Relaxed structures from a DFT study of self-trapped holes (a peroxide at charge +2) in amorphous In-Ga oxide (In:Ga = 1:1)

They can include metastable forms and reference structures, such as a clean host or a free molecule. Learned potentials proposed many of the starting structures, and made any amorphous part.

A periodic cell (Ga36In36O108, charge +2), relaxed in r2SCAN:
180
Lattice="13.1634 0 0 0 13.1634 0 0 0 13.1634" pbc="T T T"
O 5.568 9.211 0.019
In 8.648 6.732 0.13
O 11.746 10.656 0.338
O 11.769 3.14 0.355
In 0.615 10.042 0.492
Ga 8.516 12.155 0.493
Ga 2.083 0.6 0.635
O 7.493 5.068 0.653
O 2.535 9.228 0.72
O 6.649 12.536 0.77
O 10.301 5.5 0.856
O 10.308 8.121 0.864
O 10.214 0.016 1.033
O 0.886 12.367 1.108
O 3.817 0.744 1.236
O 1.199 2.06 1.294
O 6.135 2.597 1.253
O 9.348 2.759 1.401
Ga 5.521 5.378 1.482
In 2.727 7.284 1.625
Ga 5.874 8.518 1.709
In 4.824 12.009 1.68
Ga 4.409 2.409 1.817
O 3.958 4.222 1.776
Ga 10.837 3.813 1.898
O 4.779 7.071 1.884
O 7.559 7.71 1.872
O 9.018 11.09 1.909
Ga 11.104 6.75 2.11
In 11.185 11.487 2.188
O 0.021 12.737 2.267
Ga 9.816 1.068 2.497
O 1.751 5.703 2.54
In 9.026 9.168 2.474
In 7.648 3.299 2.684
O 5.285 10.03 2.668
O 0.268 10.226 2.66
O 11.825 5.108 2.838
O 8.06 1.146 2.904
O 3.086 11.459 2.899
O 6.554 5.157 3.046
In 0.218 1.7 3.087
O 11.265 2.221 3.06
Ga 2.695 4.188 3.184
O 12.632 7.482 3.226
O 9.738 7.324 3.366
Ga 1.309 11.66 3.443
Ga 8.012 6.264 3.469
O 2.473 8.355 3.496
O 3.833 2.299 3.56
Ga 0.244 5.694 3.567
O 9.143 4.706 3.714
O 1.016 3.525 3.78
Ga 3.5 9.876 3.79
O 10.671 10.045 3.771
O 5.447 12.598 3.846
O 10.542 12.879 3.836
Ga 0.689 8.87 3.904
O 7.573 9.499 4.062
O 1.685 0.19 4.279
Ga 6.26 10.83 4.306
O 6.596 2.756 4.545
In 3.746 0.399 4.669
In 7.163 0.668 4.676
O 3.611 4.661 4.705
In 10.993 8.246 4.938
O 1.622 10.424 4.888
Ga 4.891 3.35 5.024
In 10.859 1.472 5.158
O 12.867 1.5 5.173
O 7.559 7.026 5.153
O 4.713 10.007 5.21
In 9.654 11.394 5.168
O 7.618 11.835 5.193
Ga 9.955 4.928 5.415
O 0.792 5.617 5.377
O 12.983 8.573 5.648
O 8.942 1.708 5.653
Ga 7.989 8.753 5.692
In 0.322 3.504 5.828
O 11.196 3.571 5.92
O 11.046 6.383 5.879
O 4.477 1.826 6.017
Ga 1.074 0.43 6.127
O 4.774 6.924 6.206
O 9.633 9.407 6.204
In 2.974 5.803 6.286
O 5.719 4.403 6.49
O 8.445 4.905 6.501
Ga 6.756 5.98 6.463
Ga 4.935 8.679 6.511
O 13.047 12.292 6.57
In 7.449 3.098 6.719
In 0.457 10.298 6.695
O 6.988 0.95 6.809
O 2.87 12.873 6.781
O 1.462 2.092 6.916
O 10.146 12.749 6.851
In 12.903 6.585 6.99
O 6.721 9.098 6.959
Ga 8.876 0.818 7.471
O 1.778 6.932 7.607
In 3.385 1.786 7.733
O 3.151 4.263 7.809
O 13.071 4.414 7.788
O 5.553 11.581 8.027
In 11.178 3.424 8.089
O 4.154 9.285 8.057
In 3.377 11.282 8.138
Ga 6.257 0.075 8.235
O 9.238 2.56 8.154
O 11.993 10.306 8.205
O 6.572 6.342 8.284
In 11.79 12.524 8.252
O 1.543 10.27 8.441
Ga 6.65 10.163 8.492
In 5.041 4.923 8.627
O 11.793 1.504 8.65
O 12.258 7.489 8.749
O 6.762 3.423 8.835
O 5.031 1.192 8.955
O 9.415 7.816 9.011
In 10.146 9.776 9.007
O 7.903 0.343 9.059
In 1.341 3.66 9.142
O 8.274 10.609 9.127
O 10.402 4.95 9.285
Ga 2.147 6.727 9.38
O 2.411 1.932 9.569
Ga 10.803 6.726 9.552
O 4.011 6.703 9.681
Ga 4.448 8.482 9.723
In 0.12 9.349 9.761
O 0.2 12.862 9.759
In 8.628 3.71 9.865
In 7.644 7.174 9.876
O 6.278 8.876 9.858
O 10.505 11.904 9.899
O 3.269 12.195 10.043
Ga 5.77 2.43 10.117
Ga 12.562 1.298 10.337
O 4.542 3.796 10.363
O 1.832 5.225 10.382
O 1.234 7.813 10.559
In 8.481 12.263 10.561
O 0.03 2.942 10.766
Ga 1.584 12.236 10.778
O 7.823 5.366 10.922
O 3.669 9.543 10.914
O 11.389 9.474 10.903
O 6.295 11.632 10.906
Ga 3.129 1.816 11.234
Ga 4.645 12.286 11.306
O 9.962 3.242 11.39
O 10.801 6.788 11.449
O 6.978 2.794 11.523
O 0.64 10.83 11.54
O 4.851 1.035 11.579
In 11.67 11.605 11.643
O 11.705 0.551 11.791
In 3.466 5.019 11.764
O 8.015 7.994 11.815
In 7.008 9.807 11.78
O 1.967 0.49 11.974
In 11.14 4.787 12.097
Ga 0.861 6.828 12.113
Ga 6.792 4.524 12.208
O 8.735 10.95 12.22
O 8.479 0.488 12.279
O 2.684 3.154 12.406
Ga 11.281 8.387 12.428
O 13.114 5.286 12.508
O 5.235 5.315 12.746
Ga 3.817 9.709 12.678
In 10.237 1.697 12.757
In 0.617 3.316 12.814
In 6.603 1.225 12.944
O 2.508 6.527 12.859
O 3.957 11.572 12.898
O 13.023 8.12 13.039

A periodic cell (Ga36In36O108, charge +2), relaxed in HSE06:
180
Lattice="13.1634 0 0 0 13.1634 0 0 0 13.1634" pbc="T T T"
O 5.567 9.204 0.002
In 8.629 6.773 0.147
O 11.743 3.153 0.34
O 11.775 10.716 0.353
In 0.605 10.028 0.502
Ga 8.489 12.166 0.493
Ga 2.068 0.617 0.643
O 7.467 5.123 0.602
O 2.524 9.208 0.69
O 10.313 8.126 0.849
O 6.637 12.58 0.793
O 10.278 5.519 0.858
O 10.186 0.038 1.029
O 0.895 12.385 1.151
O 3.796 0.758 1.257
O 1.152 2.063 1.27
O 6.146 2.591 1.28
O 9.34 2.776 1.417
Ga 5.532 5.373 1.468
In 2.737 7.283 1.616
Ga 5.876 8.522 1.691
In 4.815 12.029 1.679
O 3.967 4.21 1.815
Ga 4.428 2.403 1.857
Ga 10.834 3.825 1.893
O 4.787 7.068 1.865
O 7.567 7.744 1.863
O 9.023 11.092 1.889
Ga 11.098 6.762 2.104
In 11.167 11.515 2.182
O 0.048 12.742 2.285
Ga 9.815 1.084 2.491
In 9.024 9.188 2.484
O 1.763 5.731 2.575
O 5.281 10.035 2.643
O 0.294 10.225 2.649
In 7.649 3.291 2.718
O 11.844 5.123 2.8
O 8.078 1.175 2.947
O 3.095 11.453 2.899
O 11.274 2.229 3.047
O 6.593 5.155 3.015
In 0.224 1.707 3.082
Ga 2.7 4.219 3.205
O 12.625 7.497 3.229
O 9.736 7.34 3.354
Ga 1.325 11.653 3.45
Ga 8.032 6.26 3.479
O 2.478 8.373 3.475
O 3.881 2.275 3.597
Ga 0.235 5.727 3.57
O 9.16 4.714 3.729
Ga 3.535 9.865 3.748
O 1.047 3.502 3.783
O 10.672 10.066 3.754
O 10.542 12.893 3.831
Ga 0.698 8.889 3.908
O 5.445 12.597 3.863
O 7.549 9.493 4.045
O 1.71 0.173 4.305
Ga 6.26 10.837 4.299
O 6.606 2.752 4.581
In 3.757 0.397 4.69
In 7.176 0.664 4.694
O 3.609 4.64 4.739
In 10.998 8.258 4.925
O 1.592 10.427 4.896
In 10.867 1.507 5.123
Ga 4.889 3.327 5.057
O 12.868 1.495 5.159
O 7.564 7.019 5.155
O 4.722 9.994 5.184
In 9.669 11.405 5.17
O 7.638 11.834 5.159
Ga 9.964 4.934 5.43
O 0.772 5.597 5.372
O 12.973 8.585 5.643
O 8.97 1.681 5.675
Ga 7.979 8.756 5.671
In 0.348 3.49 5.824
O 11.206 3.574 5.922
O 11.051 6.394 5.864
O 4.477 1.806 6.05
Ga 1.072 0.417 6.126
O 9.626 9.402 6.143
O 4.764 6.935 6.202
In 2.989 5.803 6.303
O 5.729 4.402 6.5
O 8.445 4.89 6.495
Ga 6.769 5.969 6.464
Ga 4.938 8.687 6.503
O 13.052 12.29 6.606
In 7.456 3.087 6.732
In 0.444 10.297 6.701
O 7.005 0.944 6.818
O 2.874 12.857 6.813
O 1.478 2.073 6.901
O 6.722 9.115 6.945
O 10.133 12.698 6.881
In 12.899 6.57 6.979
Ga 8.895 0.805 7.477
O 1.763 6.911 7.597
In 3.379 1.729 7.749
O 3.158 4.285 7.816
O 13.082 4.376 7.782
O 4.154 9.299 8.043
O 5.56 11.584 8.043
In 11.188 3.399 8.081
Ga 6.27 0.076 8.245
O 9.245 2.549 8.16
O 11.984 10.295 8.23
In 3.373 11.273 8.155
O 6.574 6.346 8.274
In 11.778 12.504 8.267
O 1.535 10.257 8.435
Ga 6.665 10.169 8.485
In 5.045 4.935 8.622
O 11.776 1.48 8.655
O 12.263 7.461 8.735
O 6.775 3.418 8.83
O 5.047 1.192 8.969
O 9.428 7.824 9.027
O 7.92 0.315 9.055
In 1.36 3.664 9.139
In 10.156 9.778 9.08
O 10.395 4.938 9.236
O 8.281 10.591 9.154
Ga 2.145 6.724 9.368
Ga 10.805 6.704 9.526
O 2.433 1.947 9.571
O 4.002 6.724 9.641
Ga 4.45 8.491 9.705
In 8.638 3.725 9.844
O 6.279 8.873 9.839
In 0.123 9.34 9.759
O 0.179 12.846 9.79
In 7.649 7.183 9.857
O 10.507 11.889 9.936
Ga 5.768 2.453 10.109
O 3.261 12.185 10.053
Ga 12.545 1.291 10.337
O 4.562 3.831 10.356
O 1.843 5.224 10.373
O 1.217 7.796 10.549
In 8.476 12.259 10.573
O 0.05 2.918 10.748
Ga 1.58 12.227 10.789
O 7.785 5.365 10.864
O 3.676 9.533 10.911
O 11.405 9.469 10.922
O 6.286 11.626 10.91
Ga 3.118 1.796 11.245
Ga 4.644 12.288 11.311
O 9.941 3.269 11.394
O 10.803 6.77 11.423
O 6.951 2.805 11.53
O 0.64 10.823 11.549
O 4.838 1.031 11.591
In 11.7 11.621 11.653
O 11.676 0.565 11.789
In 3.443 4.996 11.768
O 8.005 7.99 11.8
In 6.995 9.798 11.763
O 1.97 0.472 11.986
In 11.112 4.799 12.124
Ga 0.854 6.818 12.109
Ga 6.772 4.553 12.17
O 8.687 10.958 12.228
O 8.46 0.498 12.279
O 2.654 3.145 12.39
Ga 11.283 8.346 12.407
O 13.097 5.274 12.473
In 10.211 1.711 12.746
O 5.2 5.277 12.749
Ga 3.818 9.711 12.672
In 0.589 3.312 12.789
In 6.592 1.249 12.943
O 2.484 6.493 12.873
O 3.975 11.566 12.905
O 13.016 8.111 13.033

A periodic cell (Ga36In36O108, charge +1, net moment 1 μB), relaxed in r2SCAN:
180
Lattice="13.1634 0 0 0 13.1634 0 0 0 13.1634" pbc="T T T"
In 8.67 6.748 0.135
O 11.765 10.684 0.331
O 11.775 3.14 0.382
In 0.658 10.103 0.48
Ga 8.534 12.172 0.496
Ga 2.115 0.494 0.642
O 7.497 5.1 0.666
O 2.567 9.23 0.725
O 6.687 12.575 0.75
O 10.31 5.51 0.867
O 10.328 8.13 0.878
O 10.18 0.045 1.041
O 3.862 0.75 1.222
O 6.134 2.652 1.222
O 1.308 12.127 1.227
O 1.172 1.95 1.265
O 9.326 2.782 1.388
Ga 5.517 5.427 1.491
In 2.743 7.325 1.672
Ga 5.92 8.566 1.686
In 4.87 12.009 1.695
Ga 4.406 2.438 1.776
O 3.958 4.261 1.763
Ga 10.819 3.814 1.917
O 4.803 7.132 1.914
O 7.589 7.714 1.888
O 9.052 11.089 1.904
Ga 11.109 6.751 2.133
In 11.193 11.506 2.209
Ga 9.775 1.087 2.512
In 9.046 9.178 2.496
O 5.65 10.181 2.545
O 1.766 5.716 2.553
O 0.263 10.184 2.635
In 7.629 3.333 2.683
O 12.846 12.775 2.679
O 8.015 1.193 2.898
O 11.815 5.099 2.856
O 3.2 11.431 3.018
In 0.172 1.672 3.07
O 11.21 2.246 3.086
O 6.544 5.189 3.056
Ga 2.7 4.179 3.184
O 12.617 7.458 3.237
Ga 1.298 11.743 3.187
O 9.749 7.332 3.389
O 3.833 2.344 3.526
Ga 8.006 6.295 3.478
Ga 0.25 5.667 3.565
O 2.432 8.343 3.576
O 0.997 3.522 3.748
O 9.129 4.729 3.721
O 10.679 10.062 3.819
O 5.482 12.648 3.846
Ga 0.632 8.866 3.884
O 10.389 12.92 3.881
O 7.696 9.515 4.144
Ga 3.269 9.933 4.083
O 1.719 0.212 4.234
Ga 6.311 10.823 4.239
In 3.753 0.404 4.6
O 6.591 2.787 4.557
In 7.156 0.687 4.683
O 3.6 4.667 4.715
O 1.596 10.478 4.879
Ga 4.881 3.356 5.03
In 10.985 8.256 4.967
In 10.845 1.464 5.168
O 12.854 1.509 5.182
O 7.556 7.035 5.179
O 4.77 9.936 5.16
In 9.618 11.389 5.19
O 7.592 11.85 5.212
Ga 9.945 4.931 5.422
O 0.783 5.6 5.385
O 12.977 8.586 5.648
O 8.93 1.74 5.679
In 0.324 3.488 5.822
Ga 8.027 8.74 5.763
O 11.188 3.581 5.93
O 11.032 6.389 5.901
O 4.45 1.818 5.989
Ga 1.083 0.415 6.064
O 4.781 6.912 6.227
In 2.966 5.806 6.294
O 9.664 9.413 6.297
O 5.706 4.401 6.51
O 8.437 4.912 6.512
Ga 6.745 5.978 6.476
Ga 4.975 8.666 6.521
O 13.046 12.306 6.569
In 7.44 3.107 6.734
In 0.446 10.316 6.688
O 6.973 0.966 6.815
O 2.869 12.85 6.784
O 1.473 2.072 6.892
O 10.137 12.761 6.867
In 12.898 6.573 6.997
O 6.741 9.091 7.005
Ga 8.871 0.835 7.479
O 1.768 6.933 7.616
In 3.374 1.729 7.72
O 3.143 4.278 7.816
O 13.078 4.404 7.794
O 4.163 9.286 8.047
O 5.55 11.581 8.031
In 11.174 3.436 8.094
In 3.372 11.278 8.147
Ga 6.253 0.077 8.232
O 9.235 2.568 8.183
O 12.007 10.324 8.209
In 11.8 12.547 8.25
O 6.569 6.342 8.3
O 1.547 10.254 8.427
Ga 6.648 10.177 8.524
In 5.029 4.926 8.641
O 11.788 1.522 8.666
O 12.25 7.501 8.741
O 5.034 1.204 8.949
O 6.763 3.433 8.852
O 9.415 7.811 9.017
In 10.151 9.768 8.953
O 7.898 0.337 9.052
In 1.359 3.663 9.144
O 8.282 10.598 9.15
O 10.402 4.963 9.286
Ga 2.14 6.724 9.391
O 2.434 1.942 9.572
Ga 10.809 6.734 9.572
O 4.004 6.713 9.678
Ga 4.439 8.49 9.724
O 0.223 12.892 9.737
In 0.126 9.356 9.767
In 8.633 3.722 9.888
In 7.644 7.182 9.886
O 6.269 8.878 9.877
O 10.514 11.915 9.885
O 3.284 12.2 10.046
Ga 5.765 2.439 10.126
Ga 12.571 1.307 10.345
O 4.547 3.812 10.387
O 1.845 5.22 10.396
O 1.214 7.797 10.568
In 8.499 12.274 10.557
O 0.055 2.942 10.785
Ga 1.591 12.252 10.769
O 7.833 5.384 10.942
O 3.63 9.544 10.901
O 11.383 9.473 10.897
O 6.308 11.629 10.881
Ga 3.133 1.824 11.248
Ga 4.668 12.299 11.305
O 9.991 3.262 11.398
O 6.987 2.822 11.526
O 10.838 6.794 11.466
O 0.634 10.838 11.497
O 4.872 1.051 11.568
In 11.657 11.599 11.634
O 11.717 0.55 11.796
In 3.462 5.028 11.798
O 8.054 8.013 11.815
In 7.032 9.819 11.784
O 1.98 0.494 11.967
In 11.175 4.795 12.125
O 8.498 0.513 12.242
Ga 6.792 4.545 12.226
Ga 0.872 6.838 12.152
O 8.753 10.969 12.223
O 2.704 3.157 12.434
Ga 11.306 8.414 12.444
O 13.15 5.275 12.548
Ga 3.833 9.702 12.667
In 10.247 1.707 12.761
In 0.63 3.277 12.843
O 5.242 5.362 12.751
In 6.633 1.253 12.946
O 2.524 6.547 12.892
O 4.022 11.561 12.896
O 13.048 8.153 13.047
O 5.573 9.145 13.121

A periodic cell (Ga36In36O108, charge +1, net moment 1 μB), relaxed in HSE06:
180
Lattice="13.1634 0 0 0 13.1634 0 0 0 13.1634" pbc="T T T"
In 8.651 6.789 0.156
O 11.752 3.151 0.367
O 11.794 10.743 0.351
In 0.651 10.098 0.495
Ga 8.51 12.183 0.498
O 7.47 5.153 0.615
Ga 2.097 0.506 0.652
O 2.553 9.212 0.695
O 6.678 12.622 0.773
O 10.287 5.527 0.871
O 10.335 8.132 0.864
O 10.154 0.067 1.038
O 3.839 0.762 1.248
O 1.13 1.954 1.243
O 1.288 12.144 1.239
O 6.146 2.641 1.251
O 9.319 2.798 1.408
Ga 5.531 5.427 1.474
In 2.755 7.323 1.666
Ga 5.922 8.579 1.678
In 4.863 12.023 1.692
Ga 4.424 2.434 1.811
O 3.974 4.252 1.795
Ga 10.818 3.822 1.911
O 4.813 7.134 1.894
O 7.596 7.745 1.879
O 9.061 11.091 1.883
Ga 11.104 6.761 2.13
In 11.18 11.537 2.206
Ga 9.774 1.101 2.51
In 9.044 9.199 2.506
O 5.653 10.201 2.52
O 1.782 5.734 2.584
O 0.286 10.186 2.641
In 7.628 3.325 2.721
O 12.87 12.78 2.67
O 11.834 5.109 2.819
O 8.033 1.221 2.946
O 6.582 5.189 3.026
O 3.204 11.416 3.009
In 0.179 1.682 3.066
O 11.223 2.251 3.073
Ga 2.711 4.199 3.204
O 12.614 7.464 3.236
Ga 1.317 11.735 3.185
O 9.748 7.348 3.379
Ga 8.025 6.293 3.489
O 3.857 2.337 3.555
Ga 0.247 5.684 3.565
O 2.431 8.352 3.558
O 9.142 4.736 3.741
O 1.021 3.505 3.752
O 10.676 10.08 3.798
Ga 0.637 8.871 3.887
O 5.473 12.654 3.862
O 10.398 12.934 3.879
O 7.656 9.491 4.118
Ga 3.265 9.932 4.086
Ga 6.304 10.823 4.218
O 1.734 0.19 4.254
In 3.758 0.419 4.601
O 6.588 2.779 4.593
In 7.16 0.677 4.699
O 3.595 4.651 4.749
O 1.604 10.469 4.893
In 10.985 8.268 4.958
In 10.85 1.496 5.136
Ga 4.874 3.339 5.072
O 4.775 9.924 5.141
O 12.855 1.506 5.172
O 7.568 7.023 5.187
In 9.635 11.403 5.189
O 7.612 11.84 5.162
Ga 9.953 4.936 5.439
O 0.764 5.583 5.381
O 12.965 8.606 5.636
O 8.953 1.718 5.701
Ga 8.016 8.745 5.737
In 0.351 3.472 5.82
O 11.196 3.582 5.933
O 11.037 6.4 5.889
O 4.435 1.799 6.019
Ga 1.076 0.398 6.064
O 4.775 6.923 6.223
O 9.654 9.411 6.231
In 2.975 5.821 6.305
O 5.715 4.399 6.524
O 8.438 4.892 6.513
Ga 6.762 5.964 6.483
Ga 4.983 8.672 6.514
O 13.05 12.293 6.595
In 7.446 3.092 6.746
In 0.444 10.309 6.696
O 6.989 0.954 6.822
O 2.862 12.822 6.822
O 1.491 2.05 6.878
O 10.131 12.717 6.891
In 12.892 6.551 6.99
O 6.746 9.103 6.994
Ga 8.891 0.821 7.483
O 1.75 6.93 7.604
In 3.363 1.637 7.739
O 3.139 4.331 7.827
O 13.091 4.366 7.787
O 4.165 9.292 8.035
O 5.562 11.578 8.049
In 11.184 3.409 8.086
Ga 6.27 0.072 8.244
O 9.244 2.555 8.189
O 12.001 10.308 8.236
In 3.373 11.259 8.168
O 6.571 6.346 8.294
In 11.792 12.524 8.262
O 1.543 10.238 8.425
Ga 6.668 10.178 8.519
In 5.029 4.941 8.634
O 11.773 1.496 8.667
O 12.257 7.468 8.732
O 6.776 3.426 8.846
O 7.921 0.306 9.046
O 5.053 1.197 8.96
O 9.431 7.821 9.036
In 1.387 3.671 9.137
In 10.168 9.774 9.051
O 10.397 4.949 9.241
O 8.293 10.582 9.177
Ga 2.138 6.723 9.376
Ga 10.813 6.71 9.548
O 2.46 1.959 9.572
O 3.996 6.733 9.646
Ga 4.445 8.497 9.71
In 0.135 9.35 9.772
O 0.209 12.881 9.758
In 8.641 3.732 9.868
In 7.652 7.19 9.87
O 6.274 8.876 9.86
O 10.52 11.899 9.926
Ga 5.76 2.461 10.116
O 3.279 12.193 10.052
Ga 12.558 1.302 10.34
O 4.563 3.845 10.376
O 1.851 5.225 10.387
O 1.205 7.786 10.559
In 8.495 12.271 10.572
O 0.077 2.92 10.764
Ga 1.588 12.248 10.777
O 7.8 5.381 10.883
O 3.645 9.539 10.9
O 11.401 9.471 10.919
O 6.301 11.627 10.889
Ga 3.124 1.809 11.259
Ga 4.667 12.302 11.31
O 9.968 3.288 11.406
O 10.841 6.776 11.442
O 6.96 2.834 11.529
O 0.636 10.835 11.502
O 4.859 1.05 11.579
In 11.69 11.618 11.651
O 11.693 0.567 11.792
In 3.442 5.014 11.798
O 8.043 8.009 11.803
In 7.018 9.811 11.769
O 1.983 0.48 11.976
Ga 0.869 6.831 12.148
O 8.483 0.525 12.24
Ga 6.774 4.575 12.185
In 11.147 4.807 12.153
O 8.705 10.977 12.232
O 2.676 3.155 12.415
Ga 11.309 8.37 12.427
O 13.133 5.266 12.515
O 5.211 5.333 12.748
Ga 3.834 9.707 12.664
In 10.225 1.72 12.753
In 0.605 3.275 12.816
In 6.625 1.277 12.942
O 2.501 6.516 12.907
O 4.036 11.559 12.9
O 13.045 8.15 13.039
O 5.573 9.145 13.111
